Relaxed structures from a DFT study of these cases:
- MoCl5 adsorbed on a full inhibitor layer of trimethoxy(phenyl)silane (bound by SiPh(OMe)3 → SiC8H11O2* + CH3O*; 1.1 per nm²) on bare TiN(100)
- the reaction MoCl5 → MoCl4* + Cl* at a full inhibitor layer of trimethoxy(phenyl)silane (bound by SiPh(OMe)3 → SiC8H11O2* + CH3O*; 1.1 per nm²) on bare TiN(100)
- MoCl5 adsorbed on a full inhibitor layer of trimethoxy(phenyl)silane (bound by SiPh(OMe)3 → SiC8H11O2* + CH3O*; 1.1 per nm²), less one molecule per cell, on bare TiN(100)
- the reaction MoCl5 → MoCl4* + Cl* at a full inhibitor layer of trimethoxy(phenyl)silane (bound by SiPh(OMe)3 → SiC8H11O2* + CH3O*; 1.1 per nm²), less one molecule per cell, on bare TiN(100)

They can include metastable forms and reference structures, such as a clean host or a free molecule. Learned potentials proposed many of the starting structures, and made any amorphous part.

A slab (C18Cl5H28MoN80O6Si2Ti80, net moment 1.3 μB), relaxed in r2SCAN+rVV10 with the first 80 atoms held:
220
Lattice="13.3585 0 0 0 13.3585 0 0 0 25" pbc="T T F"
N 0 0 6
N 6.679 0 6
Ti 4.676 0.668 6
Ti 11.355 0.668 6
N 2.672 1.336 6
N 9.351 1.336 6
Ti 0.668 2.004 6
Ti 7.347 2.004 6
N 5.343 2.672 6
N 12.023 2.672 6
Ti 3.34 3.34 6
Ti 10.019 3.34 6
N 1.336 4.008 6
N 8.015 4.008 6
Ti 6.011 4.676 6
Ti 12.691 4.676 6
N 4.008 5.343 6
N 10.687 5.343 6
Ti 2.004 6.011 6
Ti 8.683 6.011 6
N 0 6.679 6
N 6.679 6.679 6
Ti 4.676 7.347 6
Ti 11.355 7.347 6
N 2.672 8.015 6
N 9.351 8.015 6
Ti 0.668 8.683 6
Ti 7.347 8.683 6
N 5.343 9.351 6
N 12.023 9.351 6
Ti 3.34 10.019 6
Ti 10.019 10.019 6
N 1.336 10.687 6
N 8.015 10.687 6
Ti 6.011 11.355 6
Ti 12.691 11.355 6
N 4.008 12.023 6
N 10.687 12.023 6
Ti 2.004 12.691 6
Ti 8.683 12.691 6
Ti 0 0 8.112
Ti 6.679 0 8.112
N 4.676 0.668 8.112
N 11.355 0.668 8.112
Ti 2.672 1.336 8.112
Ti 9.351 1.336 8.112
N 0.668 2.004 8.112
N 7.347 2.004 8.112
Ti 5.343 2.672 8.112
Ti 12.023 2.672 8.112
N 3.34 3.34 8.112
N 10.019 3.34 8.112
Ti 1.336 4.008 8.112
Ti 8.015 4.008 8.112
N 6.011 4.676 8.112
N 12.691 4.676 8.112
Ti 4.008 5.343 8.112
Ti 10.687 5.343 8.112
N 2.004 6.011 8.112
N 8.683 6.011 8.112
Ti 0 6.679 8.112
Ti 6.679 6.679 8.112
N 4.676 7.347 8.112
N 11.355 7.347 8.112
Ti 2.672 8.015 8.112
Ti 9.351 8.015 8.112
N 0.668 8.683 8.112
N 7.347 8.683 8.112
Ti 5.343 9.351 8.112
Ti 12.023 9.351 8.112
N 3.34 10.019 8.112
N 10.019 10.019 8.112
Ti 1.336 10.687 8.112
Ti 8.015 10.687 8.112
N 6.011 11.355 8.112
N 12.691 11.355 8.112
Ti 4.008 12.023 8.112
Ti 10.687 12.023 8.112
N 2.004 12.691 8.112
N 8.683 12.691 8.112
N 6.681 0.004 10.23
Ti 4.661 0.64 10.205
N 2.676 1.342 10.233
N 9.348 1.339 10.247
Ti 0.667 1.994 10.211
Ti 7.356 2.022 10.212
N 5.343 2.664 10.227
N 12.019 2.676 10.237
Ti 9.995 3.345 10.217
Ti 3.351 3.354 10.231
N 1.332 4.01 10.233
Ti 6.031 4.68 10.205
Ti 12.672 4.7 10.22
N 4.014 5.343 10.245
Ti 2.009 6.025 10.215
Ti 8.705 5.997 10.219
N 6.683 6.68 10.236
Ti 4.661 7.341 10.221
N 2.669 8.027 10.24
Ti 0.656 8.657 10.225
Ti 7.364 8.673 10.205
N 5.346 9.345 10.232
Ti 3.348 10.033 10.21
Ti 10.047 10.004 10.22
N 1.331 10.685 10.235
N 8.015 10.689 10.232
Ti 5.977 11.367 10.205
Ti 12.67 11.363 10.218
N 10.684 12.018 10.229
Ti 2.029 12.693 10.211
Ti 8.702 12.695 10.224
N 0.006 13.355 10.237
Ti 11.35 0.665 10.264
N 8.011 4.011 10.262
N 10.689 5.346 10.263
N 13.354 6.678 10.263
Ti 11.352 7.348 10.344
N 9.357 8.009 10.259
N 12.029 9.346 10.263
N 4.005 12.022 10.258
Ti 2.681 1.365 12.232
Ti 5.366 2.662 12.212
Ti 12.085 2.749 12.218
Ti 1.342 3.993 12.218
Ti 6.77 6.651 12.212
Ti 5.39 9.452 12.209
Ti 1.345 10.704 12.21
Ti 8.01 10.689 12.206
Ti 0.102 13.345 12.238
Ti 6.662 13.318 12.212
N 4.68 0.677 12.341
Ti 9.226 1.402 12.278
N 7.315 1.987 12.338
N 10.006 3.32 12.292
N 5.999 4.684 12.292
N 12.7 4.655 12.333
Ti 3.966 5.226 12.289
N 2.036 6 12.301
N 8.668 6.004 12.334
Ti 2.568 8.076 12.278
N 7.324 8.697 12.311
N 3.347 10.028 12.332
N 10.01 10.02 12.349
N 6.026 11.36 12.348
N 12.711 11.383 12.311
Ti 10.636 11.905 12.269
N 0.672 2.004 12.358
N 3.344 3.321 12.407
Ti 10.626 5.309 12.388
Ti 0.027 6.614 12.384
N 11.359 7.341 12.433
Ti 9.329 8.081 12.371
N 0.682 8.694 12.352
Ti 12.095 9.371 12.38
N 2.01 12.696 12.355
N 8.667 12.694 12.36
Ti 7.976 4.013 12.546
Ti 3.977 12.031 12.516
N 11.358 0.676 12.569
N 4.727 7.372 12.625
Si 11.13 0.497 14.25
Si 4.42 7.268 14.302
O 7.682 3.89 14.383
O 4.116 12.044 14.403
O 10.746 12.252 14.449
O 4.158 5.631 14.485
O 2.959 8.031 14.46
O 9.79 1.387 14.591
H 5.655 3.627 14.667
Mo 11.384 7.296 14.661
Cl 10.564 5.025 14.825
Cl 0.282 6.397 14.837
Cl 9.11 8.142 14.789
Cl 12.254 9.576 14.836
H 6.67 2.18 14.939
H 6.069 12.538 14.889
C 6.634 3.277 15.048
H 0.091 12.296 15.029
H 4.864 0.465 15.14
H 2.736 9.972 15.144
C 12.644 0.938 15.189
H 5.182 9.983 15.208
H 8.817 12.194 15.215
C 5.021 12.735 15.196
H 3.157 4.037 15.269
H 9.769 10.68 15.331
C 0.308 13.336 15.264
C 9.802 11.764 15.418
C 12.931 2.265 15.544
H 12.162 3.033 15.495
H 1.402 8.828 15.525
C 2.479 8.955 15.454
C 3.478 5.026 15.593
C 5.613 7.881 15.556
C 1.595 0.342 15.654
H 2.381 12.955 15.667
C 5.762 9.261 15.782
C 9.37 1.791 15.907
H 9.145 2.854 15.875
H 2.606 5.619 15.872
C 1.861 1.663 15.999
C 0.847 2.62 15.961
H 6.659 3.504 16.123
H 6.306 5.923 16.137
H 8.483 1.222 16.189
H 4.932 12.429 16.248
H 2.86 1.941 16.32
H 1.038 3.647 16.251
C 6.367 6.989 16.33
H 4.161 4.936 16.439
H 2.947 8.737 16.415
H 10.134 12.034 16.423
H 10.169 1.599 16.628
C 6.627 9.721 16.765
H 6.735 10.787 16.933
Cl 11.349 7.318 17.062
C 7.227 7.453 17.316
C 7.352 8.818 17.538
H 7.831 6.756 17.885
H 8.039 9.178 18.294

A slab (C18Cl5H28MoN80O6Si2Ti80, net moment 1.3 μB), relaxed in r2SCAN+rVV10 with the first 80 atoms held:
220
Lattice="13.3585 0 0 0 13.3585 0 0 0 25" pbc="T T F"
N 0 0 6
N 6.679 0 6
Ti 4.676 0.668 6
Ti 11.355 0.668 6
N 2.672 1.336 6
N 9.351 1.336 6
Ti 0.668 2.004 6
Ti 7.347 2.004 6
N 5.343 2.672 6
N 12.023 2.672 6
Ti 3.34 3.34 6
Ti 10.019 3.34 6
N 1.336 4.008 6
N 8.015 4.008 6
Ti 6.011 4.676 6
Ti 12.691 4.676 6
N 4.008 5.343 6
N 10.687 5.343 6
Ti 2.004 6.011 6
Ti 8.683 6.011 6
N 0 6.679 6
N 6.679 6.679 6
Ti 4.676 7.347 6
Ti 11.355 7.347 6
N 2.672 8.015 6
N 9.351 8.015 6
Ti 0.668 8.683 6
Ti 7.347 8.683 6
N 5.343 9.351 6
N 12.023 9.351 6
Ti 3.34 10.019 6
Ti 10.019 10.019 6
N 1.336 10.687 6
N 8.015 10.687 6
Ti 6.011 11.355 6
Ti 12.691 11.355 6
N 4.008 12.023 6
N 10.687 12.023 6
Ti 2.004 12.691 6
Ti 8.683 12.691 6
Ti 0 0 8.112
Ti 6.679 0 8.112
N 4.676 0.668 8.112
N 11.355 0.668 8.112
Ti 2.672 1.336 8.112
Ti 9.351 1.336 8.112
N 0.668 2.004 8.112
N 7.347 2.004 8.112
Ti 5.343 2.672 8.112
Ti 12.023 2.672 8.112
N 3.34 3.34 8.112
N 10.019 3.34 8.112
Ti 1.336 4.008 8.112
Ti 8.015 4.008 8.112
N 6.011 4.676 8.112
N 12.691 4.676 8.112
Ti 4.008 5.343 8.112
Ti 10.687 5.343 8.112
N 2.004 6.011 8.112
N 8.683 6.011 8.112
Ti 0 6.679 8.112
Ti 6.679 6.679 8.112
N 4.676 7.347 8.112
N 11.355 7.347 8.112
Ti 2.672 8.015 8.112
Ti 9.351 8.015 8.112
N 0.668 8.683 8.112
N 7.347 8.683 8.112
Ti 5.343 9.351 8.112
Ti 12.023 9.351 8.112
N 3.34 10.019 8.112
N 10.019 10.019 8.112
Ti 1.336 10.687 8.112
Ti 8.015 10.687 8.112
N 6.011 11.355 8.112
N 12.691 11.355 8.112
Ti 4.008 12.023 8.112
Ti 10.687 12.023 8.112
N 2.004 12.691 8.112
N 8.683 12.691 8.112
N 6.681 0.004 10.23
Ti 4.661 0.64 10.205
N 2.676 1.342 10.233
N 9.348 1.339 10.247
Ti 0.667 1.994 10.211
Ti 7.356 2.022 10.212
N 5.343 2.664 10.227
N 12.019 2.676 10.237
Ti 9.995 3.345 10.217
Ti 3.351 3.353 10.232
N 1.332 4.01 10.233
Ti 6.03 4.68 10.205
Ti 12.672 4.7 10.22
N 4.013 5.343 10.245
Ti 2.008 6.025 10.216
Ti 8.705 5.997 10.219
N 6.683 6.68 10.236
Ti 4.661 7.341 10.221
N 2.669 8.026 10.241
Ti 0.656 8.657 10.224
Ti 7.365 8.673 10.205
N 5.346 9.345 10.232
Ti 3.348 10.033 10.21
Ti 10.047 10.004 10.22
N 1.331 10.685 10.235
N 8.014 10.689 10.233
Ti 5.977 11.366 10.205
Ti 12.67 11.363 10.218
N 10.685 12.018 10.229
Ti 2.029 12.692 10.211
Ti 8.702 12.695 10.224
N 0.006 13.355 10.237
Ti 11.35 0.665 10.264
N 8.011 4.011 10.262
N 10.688 5.346 10.262
N 13.354 6.678 10.262
Ti 11.352 7.348 10.344
N 9.358 8.008 10.26
N 12.029 9.346 10.262
N 4.005 12.022 10.258
Ti 2.681 1.365 12.232
Ti 5.366 2.662 12.212
Ti 12.085 2.749 12.217
Ti 1.342 3.993 12.218
Ti 6.77 6.651 12.212
Ti 5.39 9.451 12.209
Ti 1.345 10.704 12.211
Ti 8.01 10.689 12.206
Ti 0.102 13.345 12.238
Ti 6.663 13.318 12.212
N 4.68 0.676 12.341
Ti 9.227 1.402 12.277
N 7.315 1.987 12.338
N 10.005 3.32 12.292
N 5.999 4.684 12.292
N 12.7 4.655 12.333
Ti 3.966 5.226 12.289
N 2.036 6 12.302
N 8.667 6.003 12.333
Ti 2.568 8.075 12.279
N 7.324 8.697 12.312
N 3.347 10.027 12.331
N 10.009 10.02 12.348
N 6.026 11.36 12.347
N 12.711 11.383 12.311
Ti 10.636 11.905 12.27
N 0.672 2.004 12.358
N 3.344 3.321 12.407
Ti 10.625 5.309 12.387
Ti 0.025 6.614 12.386
N 11.359 7.341 12.432
Ti 9.328 8.082 12.37
N 0.682 8.693 12.352
Ti 12.095 9.37 12.381
N 2.01 12.696 12.355
N 8.667 12.694 12.36
Ti 7.976 4.013 12.546
Ti 3.977 12.031 12.516
N 11.357 0.676 12.568
N 4.726 7.371 12.624
Si 11.13 0.497 14.25
Si 4.421 7.267 14.302
O 7.68 3.89 14.383
O 4.117 12.042 14.403
O 10.744 12.252 14.449
O 4.161 5.63 14.485
O 2.96 8.031 14.46
O 9.792 1.388 14.593
H 5.655 3.611 14.659
Mo 11.386 7.298 14.661
Cl 10.564 5.026 14.824
Cl 0.283 6.398 14.834
Cl 9.112 8.144 14.788
Cl 12.254 9.579 14.835
H 6.681 2.175 14.945
H 6.07 12.53 14.893
C 6.635 3.272 15.046
H 0.08 12.286 15.038
H 4.87 0.463 15.136
H 2.735 9.97 15.15
C 12.647 0.934 15.186
H 5.173 9.981 15.219
H 8.817 12.195 15.218
C 5.022 12.732 15.196
H 3.247 4.004 15.307
H 9.768 10.68 15.331
C 0.305 13.326 15.267
C 9.802 11.764 15.419
C 12.942 2.261 15.535
H 12.178 3.034 15.482
H 1.401 8.824 15.526
C 2.479 8.952 15.457
C 3.49 5.024 15.598
C 5.615 7.879 15.556
C 1.594 0.325 15.655
H 2.376 12.934 15.673
H 2.572 5.568 15.827
C 5.757 9.258 15.79
C 9.378 1.798 15.91
C 0.861 2.61 15.948
H 9.144 2.859 15.872
C 1.868 1.646 15.995
H 6.651 3.507 16.12
H 6.319 5.921 16.124
H 8.497 1.224 16.2
H 1.059 3.637 16.232
H 4.929 12.431 16.249
H 2.869 1.918 16.314
C 6.375 6.986 16.324
H 2.946 8.731 16.417
H 10.136 12.034 16.423
H 4.151 5.016 16.467
H 10.182 1.616 16.626
C 6.624 9.717 16.773
H 6.727 10.782 16.946
Cl 11.347 7.32 17.064
C 7.235 7.449 17.31
C 7.353 8.813 17.539
H 7.844 6.752 17.872
H 8.042 9.172 18.295

A slab (C18H28N80O6Si2Ti80), relaxed in r2SCAN+rVV10 with the first 80 atoms held:
214
Lattice="13.3585 0 0 0 13.3585 0 0 0 25" pbc="T T F"
N 0 0 6
N 6.679 0 6
Ti 4.676 0.668 6
Ti 11.355 0.668 6
N 2.672 1.336 6
N 9.351 1.336 6
Ti 0.668 2.004 6
Ti 7.347 2.004 6
N 5.343 2.672 6
N 12.023 2.672 6
Ti 3.34 3.34 6
Ti 10.019 3.34 6
N 1.336 4.008 6
N 8.015 4.008 6
Ti 6.011 4.676 6
Ti 12.691 4.676 6
N 4.008 5.343 6
N 10.687 5.343 6
Ti 2.004 6.011 6
Ti 8.683 6.011 6
N 0 6.679 6
N 6.679 6.679 6
Ti 4.676 7.347 6
Ti 11.355 7.347 6
N 2.672 8.015 6
N 9.351 8.015 6
Ti 0.668 8.683 6
Ti 7.347 8.683 6
N 5.343 9.351 6
N 12.023 9.351 6
Ti 3.34 10.019 6
Ti 10.019 10.019 6
N 1.336 10.687 6
N 8.015 10.687 6
Ti 6.011 11.355 6
Ti 12.691 11.355 6
N 4.008 12.023 6
N 10.687 12.023 6
Ti 2.004 12.691 6
Ti 8.683 12.691 6
Ti 0 0 8.112
Ti 6.679 0 8.112
N 4.676 0.668 8.112
N 11.355 0.668 8.112
Ti 2.672 1.336 8.112
Ti 9.351 1.336 8.112
N 0.668 2.004 8.112
N 7.347 2.004 8.112
Ti 5.343 2.672 8.112
Ti 12.023 2.672 8.112
N 3.34 3.34 8.112
N 10.019 3.34 8.112
Ti 1.336 4.008 8.112
Ti 8.015 4.008 8.112
N 6.011 4.676 8.112
N 12.691 4.676 8.112
Ti 4.008 5.343 8.112
Ti 10.687 5.343 8.112
N 2.004 6.011 8.112
N 8.683 6.011 8.112
Ti 0 6.679 8.112
Ti 6.679 6.679 8.112
N 4.676 7.347 8.112
N 11.355 7.347 8.112
Ti 2.672 8.015 8.112
Ti 9.351 8.015 8.112
N 0.668 8.683 8.112
N 7.347 8.683 8.112
Ti 5.343 9.351 8.112
Ti 12.023 9.351 8.112
N 3.34 10.019 8.112
N 10.019 10.019 8.112
Ti 1.336 10.687 8.112
Ti 8.015 10.687 8.112
N 6.011 11.355 8.112
N 12.691 11.355 8.112
Ti 4.008 12.023 8.112
Ti 10.687 12.023 8.112
N 2.004 12.691 8.112
N 8.683 12.691 8.112
N 6.682 0.006 10.237
Ti 4.664 0.64 10.206
N 2.676 1.336 10.237
N 9.348 1.339 10.244
Ti 0.664 1.99 10.215
Ti 7.361 2.028 10.222
N 5.342 2.665 10.238
N 12.015 2.669 10.242
Ti 9.995 3.332 10.226
Ti 3.342 3.352 10.228
N 1.336 4.007 10.234
Ti 6.022 4.684 10.226
Ti 12.692 4.668 10.221
N 4.013 5.34 10.239
N 10.687 5.343 10.235
Ti 2.017 6.02 10.227
Ti 8.673 5.985 10.212
N 6.675 6.682 10.235
N 13.356 6.678 10.236
Ti 4.662 7.342 10.245
Ti 11.351 7.351 10.201
N 2.674 8.022 10.242
N 9.353 8.011 10.235
Ti 0.682 8.677 10.227
Ti 7.345 8.678 10.218
N 5.344 9.345 10.239
N 12.027 9.35 10.234
Ti 3.356 10.029 10.221
Ti 10.024 10.032 10.223
N 1.333 10.688 10.237
N 8.009 10.692 10.236
Ti 5.985 11.359 10.215
Ti 12.674 11.372 10.229
N 10.686 12.025 10.23
Ti 2.027 12.682 10.213
Ti 8.702 12.703 10.232
N 0.005 13.355 10.237
Ti 11.349 0.666 10.25
N 8.011 4.009 10.266
N 4.009 12.021 10.263
Ti 2.681 1.362 12.23
Ti 5.377 2.66 12.218
Ti 12.076 2.772 12.228
Ti 1.329 4.002 12.224
Ti 10.664 5.356 12.224
Ti 6.792 6.66 12.222
Ti 13.343 6.652 12.225
Ti 9.366 8.049 12.223
Ti 12.051 9.33 12.222
Ti 5.39 9.457 12.23
Ti 1.338 10.69 12.217
Ti 8.02 10.678 12.217
Ti 0.106 13.34 12.231
Ti 6.664 13.322 12.219
N 4.68 0.678 12.336
Ti 9.228 1.404 12.278
N 10.034 3.348 12.344
N 6.005 4.685 12.348
Ti 3.955 5.21 12.27
Ti 2.543 8.062 12.276
N 3.342 10.022 12.345
Ti 10.643 11.882 12.266
N 0.667 2.006 12.362
N 7.321 1.994 12.379
N 3.338 3.314 12.403
N 12.688 4.684 12.4
N 1.996 6.008 12.371
N 8.7 6.031 12.351
N 11.354 7.344 12.383
N 0.647 8.685 12.411
N 7.349 8.685 12.369
N 10.019 9.993 12.403
N 6.028 11.361 12.359
N 12.699 11.353 12.38
N 2.006 12.692 12.36
N 8.675 12.69 12.365
Ti 8.006 4.022 12.511
Ti 3.974 12.037 12.515
N 11.366 0.673 12.578
N 4.689 7.359 12.571
Si 11.12 0.491 14.244
Si 4.442 7.201 14.239
O 8.054 4.097 14.422
O 4.095 12.104 14.421
O 9.718 1.325 14.534
O 4.154 5.59 14.53
O 2.978 7.956 14.504
O 10.76 12.246 14.503
H 6.067 12.584 14.829
H 9.562 5.449 14.856
H 0.259 12.51 14.854
H 5.795 4.396 15.009
H 4.893 0.541 15.072
H 12.138 10.809 15.056
C 0.361 0.185 15.182
C 12.598 1.032 15.207
H 9.935 3.74 15.183
C 9.13 4.488 15.204
H 7.089 6.194 15.18
C 5.03 12.806 15.159
H 1.733 6.525 15.346
C 5.788 7.934 15.265
H 8.353 0.043 15.427
H 7.965 1.795 15.449
H 4.179 3.773 15.445
C 4.809 4.661 15.403
H 1.15 8.212 15.37
H 4.815 9.865 15.439
C 11.235 11.291 15.444
C 1.626 0.641 15.546
C 6.989 7.235 15.481
C 2.023 7.57 15.491
H 2.472 13.324 15.472
C 8.755 1.052 15.556
C 12.781 2.358 15.628
H 11.937 3.042 15.64
C 5.717 9.288 15.634
H 10.456 10.539 15.571
C 1.779 1.958 15.965
C 0.68 2.813 16.011
C 8.076 7.866 16.078
H 8.993 7.313 16.247
C 6.808 9.911 16.234
H 4.969 12.543 16.227
H 2.757 2.316 16.264
H 0.806 3.841 16.336
H 8.825 4.632 16.253
H 4.908 5.092 16.402
H 11.457 11.769 16.401
H 9.221 1.144 16.541
H 2.442 7.706 16.492
C 7.98 9.199 16.464
H 6.74 10.953 16.524
H 8.818 9.682 16.954

A slab (C18Cl5H28MoN80O6Si2Ti80, net moment 1.3 μB), relaxed in r2SCAN+rVV10 with the first 80 atoms held:
220
Lattice="13.3585 0 0 0 13.3585 0 0 0 25" pbc="T T F"
N 0 0 6
N 6.679 0 6
Ti 4.676 0.668 6
Ti 11.355 0.668 6
N 2.672 1.336 6
N 9.351 1.336 6
Ti 0.668 2.004 6
Ti 7.347 2.004 6
N 5.343 2.672 6
N 12.023 2.672 6
Ti 3.34 3.34 6
Ti 10.019 3.34 6
N 1.336 4.008 6
N 8.015 4.008 6
Ti 6.011 4.676 6
Ti 12.691 4.676 6
N 4.008 5.343 6
N 10.687 5.343 6
Ti 2.004 6.011 6
Ti 8.683 6.011 6
N 0 6.679 6
N 6.679 6.679 6
Ti 4.676 7.347 6
Ti 11.355 7.347 6
N 2.672 8.015 6
N 9.351 8.015 6
Ti 0.668 8.683 6
Ti 7.347 8.683 6
N 5.343 9.351 6
N 12.023 9.351 6
Ti 3.34 10.019 6
Ti 10.019 10.019 6
N 1.336 10.687 6
N 8.015 10.687 6
Ti 6.011 11.355 6
Ti 12.691 11.355 6
N 4.008 12.023 6
N 10.687 12.023 6
Ti 2.004 12.691 6
Ti 8.683 12.691 6
Ti 0 0 8.112
Ti 6.679 0 8.112
N 4.676 0.668 8.112
N 11.355 0.668 8.112
Ti 2.672 1.336 8.112
Ti 9.351 1.336 8.112
N 0.668 2.004 8.112
N 7.347 2.004 8.112
Ti 5.343 2.672 8.112
Ti 12.023 2.672 8.112
N 3.34 3.34 8.112
N 10.019 3.34 8.112
Ti 1.336 4.008 8.112
Ti 8.015 4.008 8.112
N 6.011 4.676 8.112
N 12.691 4.676 8.112
Ti 4.008 5.343 8.112
Ti 10.687 5.343 8.112
N 2.004 6.011 8.112
N 8.683 6.011 8.112
Ti 0 6.679 8.112
Ti 6.679 6.679 8.112
N 4.676 7.347 8.112
N 11.355 7.347 8.112
Ti 2.672 8.015 8.112
Ti 9.351 8.015 8.112
N 0.668 8.683 8.112
N 7.347 8.683 8.112
Ti 5.343 9.351 8.112
Ti 12.023 9.351 8.112
N 3.34 10.019 8.112
N 10.019 10.019 8.112
Ti 1.336 10.687 8.112
Ti 8.015 10.687 8.112
N 6.011 11.355 8.112
N 12.691 11.355 8.112
Ti 4.008 12.023 8.112
Ti 10.687 12.023 8.112
N 2.004 12.691 8.112
N 8.683 12.691 8.112
N 0.005 0 10.236
N 6.682 0.006 10.23
Ti 4.662 0.644 10.208
Ti 11.344 0.662 10.228
N 2.676 1.343 10.227
Ti 0.675 2.016 10.195
Ti 7.366 2.021 10.215
N 5.343 2.666 10.228
N 12.019 2.674 10.245
Ti 9.996 3.348 10.218
Ti 3.336 3.361 10.218
Ti 6.033 4.678 10.212
Ti 12.696 4.695 10.225
Ti 2.002 6.001 10.231
Ti 8.703 5.996 10.218
N 6.68 6.681 10.238
Ti 4.657 7.345 10.234
N 2.668 8.022 10.243
Ti 0.661 8.655 10.226
Ti 7.362 8.673 10.207
N 5.346 9.347 10.229
Ti 3.349 10.039 10.209
Ti 10.043 10.007 10.22
N 1.33 10.686 10.231
N 8.012 10.691 10.231
Ti 5.973 11.369 10.205
Ti 12.665 11.354 10.21
N 10.684 12.019 10.226
Ti 2.032 12.693 10.205
Ti 8.703 12.696 10.218
N 9.353 1.339 10.25
N 1.335 4.007 10.26
N 8.013 4.01 10.262
N 4.013 5.344 10.261
N 10.694 5.342 10.267
N -0.001 6.677 10.27
Ti 11.35 7.342 10.336
N 9.354 8.009 10.259
N 12.028 9.344 10.261
N 4.004 12.027 10.257
Ti 2.677 1.369 12.227
Ti 5.379 2.658 12.209
Ti 12.085 2.739 12.222
Ti 6.765 6.646 12.214
Ti 5.394 9.459 12.208
Ti 1.346 10.71 12.206
Ti 8.009 10.694 12.204
Ti 0.09 13.332 12.216
Ti 6.664 13.322 12.211
N 4.679 0.682 12.341
Ti 9.235 1.398 12.291
N 0.657 1.968 12.272
N 7.323 1.985 12.346
N 3.372 3.318 12.334
N 10.009 3.315 12.297
N 6 4.684 12.309
N 12.7 4.651 12.329
Ti 3.962 5.231 12.303
N 2.041 5.999 12.324
N 8.673 6.002 12.334
N 11.352 7.351 12.349
Ti 2.57 8.087 12.279
N 0.681 8.702 12.348
N 7.321 8.7 12.318
N 3.346 10.037 12.332
N 12.707 11.382 12.317
Ti 10.629 11.91 12.269
N 8.665 12.697 12.348
Ti 1.347 3.966 12.412
Ti 10.631 5.303 12.4
Ti 0.038 6.608 12.411
Ti 9.31 8.081 12.365
Ti 12.091 9.393 12.369
N 10.002 10.021 12.352
N 6.022 11.368 12.353
N 1.997 12.704 12.351
Ti 3.969 12.043 12.52
Ti 7.987 4.011 12.552
N 4.724 7.38 12.621
N 11.395 0.679 12.655
Si 11.098 0.459 14.32
Si 4.434 7.344 14.303
O 7.731 3.912 14.388
Mo 11.406 7.265 14.384
O 2.959 8.093 14.45
O 4.036 12.087 14.402
O 10.65 12.21 14.415
O 9.741 1.363 14.574
O 4.201 5.734 14.611
Cl 1.387 3.452 14.731
H 6.367 2.42 14.831
Cl 9.15 8.026 14.835
H 5.74 4.09 14.861
Cl 10.682 5.023 14.877
Cl 0.261 6.57 14.888
Cl 12.159 9.53 14.881
H 0.013 12.204 14.861
H 5.159 10.146 14.968
H 5.813 12.969 15.001
C 6.615 3.47 15.085
H 2.827 10.065 15.083
H 4.354 0.604 15.212
H 9.615 10.625 15.197
H 8.717 12.175 15.165
C 9.688 11.701 15.345
C 4.732 12.93 15.254
H 1.406 9.012 15.409
C 2.492 9.071 15.395
C 12.452 0.685 15.54
C 5.62 8.086 15.508
C 0.105 13.066 15.521
C 5.741 9.482 15.608
H 8.109 1.24 15.828
C 9.123 1.642 15.837
C 3.633 5.331 15.878
H 2.577 5.587 15.905
H 9.088 2.722 15.967
H 3.731 4.252 15.96
H 6.79 3.501 16.17
H 6.334 6.207 16.294
H 1.987 12.413 16.309
H 4.656 12.58 16.293
C 12.561 1.744 16.446
H 11.824 2.541 16.45
C 6.367 7.288 16.384
H 2.89 8.843 16.385
H 10.022 11.901 16.366
C 1.202 13.158 16.365
H 9.691 1.177 16.646
C 6.573 10.052 16.564
H 6.657 11.131 16.629
H 4.173 5.825 16.688
C 1.276 0.845 17.28
C 0.275 1.807 17.326
C 7.172 7.861 17.359
C 7.274 9.243 17.451
H 2.124 0.916 17.951
H 0.349 2.634 18.022
H 7.744 7.227 18.027
H 7.912 9.689 18.205
